Relaxed structures from a DFT study of MoF4 adsorbed on Mo(110) precovered with 8.0 O per nm²

They can include metastable forms and reference structures, such as a clean host or a free molecule. Learned potentials proposed many of the starting structures, and made any amorphous part.

A slab (F4Mo65O9), relaxed in rev-vdW-DF2 with the first 32 atoms held:
78
Lattice="10.9074 0 0 -3.6358 10.2836 0 0 0 22.5" pbc="T T F"
Mo 0 0 6
Mo 2.727 0 6
Mo 5.454 0 6
Mo 8.181 0 6
Mo -0.909 2.571 6
Mo 1.818 2.571 6
Mo 4.545 2.571 6
Mo 7.272 2.571 6
Mo -1.818 5.142 6
Mo 0.909 5.142 6
Mo 3.636 5.142 6
Mo 6.363 5.142 6
Mo -2.727 7.713 6
Mo 0 7.713 6
Mo 2.727 7.713 6
Mo 5.454 7.713 6
Mo 0.909 1.285 8.226
Mo 3.636 1.285 8.226
Mo 6.363 1.285 8.226
Mo 9.089 1.285 8.226
Mo 0 3.856 8.226
Mo 2.727 3.856 8.226
Mo 5.454 3.856 8.226
Mo 8.181 3.856 8.226
Mo -0.909 6.427 8.226
Mo 1.818 6.427 8.226
Mo 4.545 6.427 8.226
Mo 7.272 6.427 8.226
Mo -1.818 8.998 8.226
Mo 0.909 8.998 8.226
Mo 3.636 8.998 8.226
Mo 6.363 8.998 8.226
Mo -1.788 5.157 10.414
Mo -3.631 10.275 10.433
Mo 1.818 10.259 10.434
Mo 8.193 0.003 10.452
Mo 1.832 2.544 10.499
Mo 4.593 2.541 10.501
Mo -0.906 2.563 10.451
Mo 7.291 2.555 10.453
Mo 0.933 5.125 10.481
Mo 3.687 5.114 10.506
Mo 6.413 5.106 10.469
Mo 0.006 7.713 10.489
Mo 2.76 7.697 10.497
Mo 5.479 7.708 10.49
Mo 8.175 7.711 10.465
Mo -0.92 10.274 10.459
Mo 9.143 1.245 12.633
Mo 8.313 3.915 12.644
Mo -0.836 6.471 12.64
Mo 3.721 1.148 12.702
Mo 6.412 1.125 12.678
Mo 0.896 1.35 12.676
Mo 2.868 3.818 12.724
Mo 0.085 3.933 12.658
Mo 1.913 6.346 12.738
Mo 4.704 6.251 12.738
Mo 7.393 6.396 12.652
Mo 0.907 8.933 12.658
Mo 3.597 8.901 12.666
Mo 6.305 8.987 12.68
Mo -1.865 9.055 12.737
Mo 5.627 3.753 12.811
O 1.347 2.949 13.848
O 4.968 7.972 13.831
O 7.652 7.997 13.839
O 2.234 0.4 13.873
O 4.162 2.766 13.851
O 3.263 5.444 13.922
O 0.42 5.529 13.881
O 2.231 8.044 13.879
O -0.5 8.081 13.858
Mo 7.497 2.528 14.659
F 6.298 0.935 14.836
F 9.068 1.28 14.811
F 8.851 4.015 14.757
F 6.116 3.837 15.096

A slab (F4Mo65O9), relaxed in rev-vdW-DF2 with the first 32 atoms held:
78
Lattice="10.9074 0 0 -3.6358 10.2836 0 0 0 22.5" pbc="T T F"
Mo 0 0 6
Mo 2.727 0 6
Mo 5.454 0 6
Mo 8.181 0 6
Mo -0.909 2.571 6
Mo 1.818 2.571 6
Mo 4.545 2.571 6
Mo 7.272 2.571 6
Mo -1.818 5.142 6
Mo 0.909 5.142 6
Mo 3.636 5.142 6
Mo 6.363 5.142 6
Mo -2.727 7.713 6
Mo 0 7.713 6
Mo 2.727 7.713 6
Mo 5.454 7.713 6
Mo 0.909 1.285 8.226
Mo 3.636 1.285 8.226
Mo 6.363 1.285 8.226
Mo 9.089 1.285 8.226
Mo 0 3.856 8.226
Mo 2.727 3.856 8.226
Mo 5.454 3.856 8.226
Mo 8.181 3.856 8.226
Mo -0.909 6.427 8.226
Mo 1.818 6.427 8.226
Mo 4.545 6.427 8.226
Mo 7.272 6.427 8.226
Mo -1.818 8.998 8.226
Mo 0.909 8.998 8.226
Mo 3.636 8.998 8.226
Mo 6.363 8.998 8.226
Mo 7.278 2.567 10.434
Mo 1.791 10.254 10.43
Mo 0.006 -0.001 10.458
Mo 2.695 0.035 10.472
Mo -0.894 2.559 10.474
Mo 1.826 2.564 10.478
Mo 4.568 2.569 10.459
Mo 0.945 5.105 10.485
Mo 3.659 5.123 10.493
Mo 6.366 5.131 10.497
Mo -1.815 5.175 10.458
Mo -0.002 7.708 10.464
Mo 2.757 7.684 10.468
Mo 5.464 7.707 10.48
Mo 8.157 7.741 10.463
Mo 4.558 10.268 10.469
Mo 6.327 1.211 12.638
Mo 9.05 1.321 12.623
Mo -0.888 6.431 12.572
Mo 0.898 8.964 12.571
Mo 3.682 1.23 12.656
Mo 2.896 3.81 12.698
Mo 0.035 3.906 12.672
Mo 8.28 3.861 12.672
Mo 4.589 6.342 12.702
Mo 1.807 6.428 12.746
Mo 7.337 6.442 12.745
Mo 3.597 8.943 12.656
Mo -1.843 8.995 12.692
Mo 6.293 9.02 12.739
Mo 0.856 1.327 12.77
Mo 5.548 3.746 12.793
O 1.397 2.904 13.841
O -0.361 9.946 13.828
O 3.17 5.441 13.89
O 6.017 5.45 13.853
O 0.352 5.505 13.866
O -2.173 7.321 13.868
O 2.172 8.119 13.855
O 4.955 8.055 13.859
O -3.234 9.985 13.862
F 6.36 0.648 14.742
Mo 7.38 2.387 14.657
F 9.066 1.32 14.829
F 8.425 4.095 14.822
F 5.68 3.252 15.09

A slab (F4Mo65O9), relaxed in rev-vdW-DF2 with the first 32 atoms held:
78
Lattice="10.9074 0 0 -3.6358 10.2836 0 0 0 22.5" pbc="T T F"
Mo 0 0 6
Mo 2.727 0 6
Mo 5.454 0 6
Mo 8.181 0 6
Mo -0.909 2.571 6
Mo 1.818 2.571 6
Mo 4.545 2.571 6
Mo 7.272 2.571 6
Mo -1.818 5.142 6
Mo 0.909 5.142 6
Mo 3.636 5.142 6
Mo 6.363 5.142 6
Mo -2.727 7.713 6
Mo 0 7.713 6
Mo 2.727 7.713 6
Mo 5.454 7.713 6
Mo 0.909 1.285 8.226
Mo 3.636 1.285 8.226
Mo 6.363 1.285 8.226
Mo 9.089 1.285 8.226
Mo 0 3.856 8.226
Mo 2.727 3.856 8.226
Mo 5.454 3.856 8.226
Mo 8.181 3.856 8.226
Mo -0.909 6.427 8.226
Mo 1.818 6.427 8.226
Mo 4.545 6.427 8.226
Mo 7.272 6.427 8.226
Mo -1.818 8.998 8.226
Mo 0.909 8.998 8.226
Mo 3.636 8.998 8.226
Mo 6.363 8.998 8.226
Mo 4.568 2.566 10.442
Mo 3.626 5.161 10.437
Mo 5.431 7.694 10.418
Mo 8.175 7.705 10.443
Mo -0.001 0.035 10.451
Mo 2.715 0.01 10.504
Mo 8.163 0.017 10.469
Mo 1.822 2.584 10.495
Mo 7.271 2.568 10.467
Mo 9.986 2.566 10.46
Mo 6.383 5.122 10.496
Mo -1.82 5.154 10.48
Mo 0.882 5.156 10.481
Mo -0.003 7.719 10.48
Mo 2.701 7.733 10.464
Mo 1.828 10.279 10.458
Mo 3.636 1.285 12.649
Mo -0.027 3.872 12.634
Mo 4.514 6.425 12.589
Mo 6.336 8.996 12.6
Mo 9.103 1.265 12.651
Mo 2.769 3.836 12.652
Mo 8.26 3.808 12.686
Mo 5.391 3.876 12.67
Mo 1.796 6.403 12.73
Mo 7.213 6.475 12.692
Mo -1.905 9.012 12.663
Mo 0.838 9.005 12.697
Mo 3.614 8.963 12.67
Mo 6.294 1.278 12.785
Mo 0.8 1.39 12.825
Mo -1.002 6.55 12.804
O 2.366 2.273 13.839
O 6.798 2.904 13.825
O 1.346 4.717 13.83
O 5.809 5.514 13.814
O 3.268 7.311 13.848
O -0.551 9.964 13.825
O 8.61 5.474 13.861
O 0.433 7.366 13.916
O 2.309 9.925 13.874
F 8.838 1.091 14.776
F 0.468 1.075 14.931
Mo 6.513 9.805 14.899
F -2.949 8.777 15.534
F 5.16 8.862 15.746

A slab (F4Mo65O9), relaxed in rev-vdW-DF2 with the first 32 atoms held:
78
Lattice="10.9074 0 0 -3.6358 10.2836 0 0 0 22.5" pbc="T T F"
Mo 0 0 6
Mo 2.727 0 6
Mo 5.454 0 6
Mo 8.181 0 6
Mo -0.909 2.571 6
Mo 1.818 2.571 6
Mo 4.545 2.571 6
Mo 7.272 2.571 6
Mo -1.818 5.142 6
Mo 0.909 5.142 6
Mo 3.636 5.142 6
Mo 6.363 5.142 6
Mo -2.727 7.713 6
Mo 0 7.713 6
Mo 2.727 7.713 6
Mo 5.454 7.713 6
Mo 0.909 1.285 8.226
Mo 3.636 1.285 8.226
Mo 6.363 1.285 8.226
Mo 9.089 1.285 8.226
Mo 0 3.856 8.226
Mo 2.727 3.856 8.226
Mo 5.454 3.856 8.226
Mo 8.181 3.856 8.226
Mo -0.909 6.427 8.226
Mo 1.818 6.427 8.226
Mo 4.545 6.427 8.226
Mo 7.272 6.427 8.226
Mo -1.818 8.998 8.226
Mo 0.909 8.998 8.226
Mo 3.636 8.998 8.226
Mo 6.363 8.998 8.226
Mo 6.369 5.137 10.433
Mo -2.708 7.747 10.431
Mo 2.731 0.003 10.463
Mo 10.864 0.019 10.473
Mo -0.905 2.566 10.458
Mo 1.783 2.584 10.463
Mo 4.515 2.557 10.458
Mo 7.288 2.561 10.474
Mo -1.799 5.135 10.469
Mo 0.918 5.134 10.48
Mo 3.647 5.141 10.497
Mo 0.037 7.695 10.468
Mo 2.753 7.697 10.494
Mo 5.463 7.692 10.458
Mo 1.865 10.261 10.485
Mo 4.554 10.278 10.478
Mo 3.64 1.265 12.572
Mo 8.135 3.881 12.621
Mo 7.33 6.486 12.638
Mo -1.79 9.02 12.571
Mo 6.328 1.236 12.673
Mo 0.904 1.311 12.692
Mo 2.736 3.791 12.744
Mo 5.483 3.762 12.671
Mo -0.043 3.915 12.74
Mo 1.913 6.415 12.702
Mo -0.87 6.483 12.657
Mo 3.735 8.854 12.698
Mo 0.905 9.01 12.747
Mo 6.431 8.972 12.656
Mo 9.034 1.322 12.771
Mo 4.682 6.373 12.792
O 7.727 0.286 13.841
O -3.135 9.88 13.828
O 4.925 0.405 13.867
O 2.372 2.18 13.868
O -0.493 2.292 13.863
O 3.229 5.366 13.853
O 0.42 5.498 13.86
O -0.568 8.101 13.855
O 2.29 8.052 13.89
Mo 6.571 5.103 14.657
F 7.878 6.638 14.741
F 5.31 3.549 14.821
F 8.137 3.867 14.827
F 5.191 6.418 15.092

A slab (Mo64O9), relaxed in rev-vdW-DF2 with the first 32 atoms held:
73
Lattice="10.9074 0 0 -3.6358 10.2836 0 0 0 22.5" pbc="T T F"
Mo 0 0 6
Mo 2.727 0 6
Mo 5.454 0 6
Mo 8.181 0 6
Mo -0.909 2.571 6
Mo 1.818 2.571 6
Mo 4.545 2.571 6
Mo 7.272 2.571 6
Mo -1.818 5.142 6
Mo 0.909 5.142 6
Mo 3.636 5.142 6
Mo 6.363 5.142 6
Mo -2.727 7.713 6
Mo 0 7.713 6
Mo 2.727 7.713 6
Mo 5.454 7.713 6
Mo 0.909 1.285 8.226
Mo 3.636 1.285 8.226
Mo 6.363 1.285 8.226
Mo 9.089 1.285 8.226
Mo 0 3.856 8.226
Mo 2.727 3.856 8.226
Mo 5.454 3.856 8.226
Mo 8.181 3.856 8.226
Mo -0.909 6.427 8.226
Mo 1.818 6.427 8.226
Mo 4.545 6.427 8.226
Mo 7.272 6.427 8.226
Mo -1.818 8.998 8.226
Mo 0.909 8.998 8.226
Mo 3.636 8.998 8.226
Mo 6.363 8.998 8.226
Mo 8.214 0.001 10.425
Mo -0.9 2.546 10.432
Mo 6.377 5.143 10.437
Mo 9.094 5.127 10.447
Mo -3.618 10.264 10.432
Mo 5.464 0.009 10.456
Mo 1.829 2.538 10.493
Mo 4.557 2.558 10.483
Mo 7.273 2.574 10.459
Mo 0.931 5.11 10.501
Mo 3.669 5.129 10.492
Mo 0.005 7.704 10.489
Mo 2.754 7.709 10.504
Mo 5.475 7.715 10.489
Mo 8.175 7.711 10.47
Mo -0.92 10.28 10.466
Mo 9.103 1.282 12.547
Mo 6.46 1.195 12.6
Mo 8.25 3.868 12.569
Mo 0.89 1.34 12.683
Mo 2.849 3.84 12.737
Mo 5.572 3.792 12.671
Mo 0.003 3.921 12.687
Mo 1.911 6.341 12.74
Mo 4.687 6.295 12.73
Mo 7.38 6.367 12.664
Mo -0.839 6.465 12.67
Mo 0.881 8.947 12.663
Mo -1.892 9.032 12.74
Mo 3.574 8.954 12.678
Mo 6.292 9.022 12.7
Mo 3.717 1.117 12.793
O 5.099 2.186 13.827
O 1.383 2.962 13.835
O 4.945 7.997 13.836
O 7.616 7.981 13.843
O 2.228 0.407 13.896
O 3.271 5.42 13.925
O 0.41 5.511 13.902
O 2.194 8.041 13.874
O -0.525 8.08 13.879
